Relaxed crystal structures

NaFeI4 (I-4), relaxed in r2SCAN+U+rVV10:
{"group": "I-4", "cell": {"a": 6.667, "c": 11.467}, "sites": [["Na", "2a", 0, 0, 0], ["Fe", "2c", 0, 0.5, 0.25], ["I", "8g", 0.1955, 0.2414, 0.3706]]}

Fe2TeI3 (Cm), relaxed in r2SCAN+U+rVV10:
{"group": "Cm", "cell": {"a": 6.971, "b": 4.145, "c": 13.883, "beta": 90.26}, "sites": [["Fe", "2a", 0, 0, 0], ["Fe", "2a", 0.3289, 0, 0.542], ["Te", "2a", 0.6622, 0, 0.6295], ["I", "2a", 0.3292, 0, 0.8828], ["I", "2a", 0.3305, 0, 0.364], ["I", "2a", 0.6704, 0, 0.1158]]}

Fe3TeI4 (Pc), relaxed in r2SCAN+U+rVV10:
{"group": "Pc", "cell": {"a": 17.446, "b": 4.134, "c": 7.129, "beta": 98.31}, "sites": [["Fe", "2a", 0, 0.206, 0], ["Fe", "2a", 0.2597, 0.2468, 0.7417], ["Fe", "2a", 0.6451, 0.2505, 0.5417], ["Te", "2a", 0.9408, 0.2849, 0.3067], ["I", "2a", 0.1637, 0.2485, 0.041], ["I", "2a", 0.3487, 0.2526, 0.4411], ["I", "2a", 0.5506, 0.2503, 0.1785], ["I", "2a", 0.7363, 0.2484, 0.9033]]}

Na2FeI4 (Amm2), relaxed in r2SCAN+U+rVV10:
{"group": "Amm2", "cell": {"a": 12.407, "b": 5.524, "c": 6.915}, "sites": [["Na", "4c", 0.3419, 0, 0], ["Fe", "2a", 0, 0, 0.3018], ["I", "2a", 0, 0, 0.9047], ["I", "2b", 0.5, 0, 0.6574], ["I", "4c", 0.2152, 0, 0.3884]]}

Fe5Te2I8 (Cm), relaxed in r2SCAN+U+rVV10:
{"group": "Cm", "cell": {"a": 6.968, "b": 4.14, "c": 34.544, "beta": 90.11}, "sites": [["Fe", "2a", 0, 0, 0], ["Fe", "2a", 0.005, 0, 0.5978], ["Fe", "2a", 0.0097, 0, 0.1955], ["Fe", "2a", 0.3311, 0, 0.8157], ["Fe", "2a", 0.3361, 0, 0.4135], ["Te", "2a", 0.6638, 0, 0.851], ["Te", "2a", 0.6688, 0, 0.4488], ["I", "2a", 0.3297, 0, 0.9529], ["I", "2a", 0.3336, 0, 0.7442], ["I", "2a", 0.3348, 0, 0.5507], ["I", "2a", 0.3386, 0, 0.342], ["I", "2a", 0.3399, 0, 0.1485], ["I", "2a", 0.6697, 0, 0.0466], ["I", "2a", 0.6747, 0, 0.6444], ["I", "2a", 0.6796, 0, 0.2422]]}

Fe7Te2I10 (C2/m), relaxed in r2SCAN+U+rVV10:
{"group": "C2/m", "cell": {"a": 7.301, "b": 12.713, "c": 14.458, "beta": 101.3}, "sites": [["Fe", "2a", 0, 0, 0], ["Fe", "4i", 0.4014, 0, 0.2903], ["Fe", "8j", 0.9536, 0.1472, 0.2911], ["Te", "4i", 0.1451, 0, 0.3958], ["I", "4i", 0.3702, 0, 0.1089], ["I", "8j", 0.8779, 0.1648, 0.1099], ["I", "8j", 0.1288, 0.3321, 0.3616]]}
